Relaxed crystal structures

Zn4Zr3TiN8 (P3m1), relaxed in r2SCAN:
{"group": "P3m1", "cell": {"a": 6.464, "c": 5.26}, "sites": [["Ti", "1a", 0, 0, 0.008], ["Zr", "3d", 0.5008, 0.4992, -0.02], ["N", "3d", 0.1583, 0.8417, 0.1682], ["N", "1c", "2/3", "1/3", 0.1725], ["Zn", "3d", 0.1617, 0.8383, 0.5381], ["Zn", "1c", "2/3", "1/3", 0.5359], ["N", "3d", 0.8342, 0.1658, 0.7297], ["N", "1b", "1/3", "2/3", 0.7272]]}

Zn4Zr3TiN8 (P3m1), relaxed in PBEsol:
{"group": "P3m1", "cell": {"a": 6.429, "c": 5.224}, "sites": [["Ti", "1a", 0, 0, 0.005], ["Zr", "3d", 0.5007, 0.4993, -0.0202], ["N", "3d", 0.1584, 0.8416, 0.1683], ["N", "1c", "2/3", "1/3", 0.1736], ["Zn", "3d", 0.1623, 0.8377, 0.5386], ["Zn", "1c", "2/3", "1/3", 0.5378], ["N", "3d", 0.8346, 0.1654, 0.7299], ["N", "1b", "1/3", "2/3", 0.7264]]}

Zn3Zr2TiN6 (P31m), relaxed in r2SCAN:
{"group": "P31m", "cell": {"a": 5.569, "c": 5.254}, "sites": [["Ti", "1a", 0, 0, 0.026], ["Zr", "2b", "1/3", "2/3", -0.0011], ["N", "3c", 0.316, 0, 0.1889], ["Zn", "3c", 0.3229, 0, 0.5579], ["N", "3c", 0.6678, 0, 0.75]]}

Zn2HfTiN4 (Pc), relaxed in PBEsol:
{"group": "Pc", "cell": {"a": 5.216, "b": 6.32, "c": 5.436, "beta": 90.19}, "sites": [["Ti", "2a", 0.018, 0.1202, 0], ["Hf", "2a", -0.0023, 0.6292, 0.0101], ["N", "2a", 0.1881, 0.1138, 0.3366], ["N", "2a", 0.1899, 0.6368, 0.3556], ["Zn", "2a", 0.559, 0.1209, 0.3411], ["Zn", "2a", 0.5572, 0.6318, 0.3529], ["N", "2a", 0.7586, 0.1218, 0.6834], ["N", "2a", 0.7499, 0.6249, 0.6819]]}

Zn2HfTiN4 (Pc), relaxed in r2SCAN:
{"group": "Pc", "cell": {"a": 10.53, "b": 6.485, "c": 5.629, "beta": 90.16}, "sites": [["Hf", "2a", 0, 0.1279, 0], ["Hf", "2a", 0.0026, 0.6217, 0.005], ["N", "2a", 0.0995, 0.1257, 0.3346], ["N", "2a", 0.0927, 0.6257, 0.3369], ["Ti", "2a", 0.286, 0.1245, 0.3372], ["Zn", "2a", 0.2844, 0.6263, 0.3412], ["N", "2a", 0.3377, 0.1139, 0.6639], ["N", "2a", 0.3498, 0.6345, 0.6832], ["Zn", "2a", 0.5334, 0.1233, 0.6638], ["Ti", "2a", 0.5335, 0.6272, 0.6718], ["N", "2a", 0.5934, 0.1362, 0.324], ["N", "2a", 0.5916, 0.6165, 0.3431], ["Zn", "2a", 0.7754, 0.1249, 0.3354], ["Zn", "2a", 0.7758, 0.626, 0.333], ["N", "2a", 0.8748, 0.1245, 0.6692], ["N", "2a", 0.8762, 0.6252, 0.6668]]}
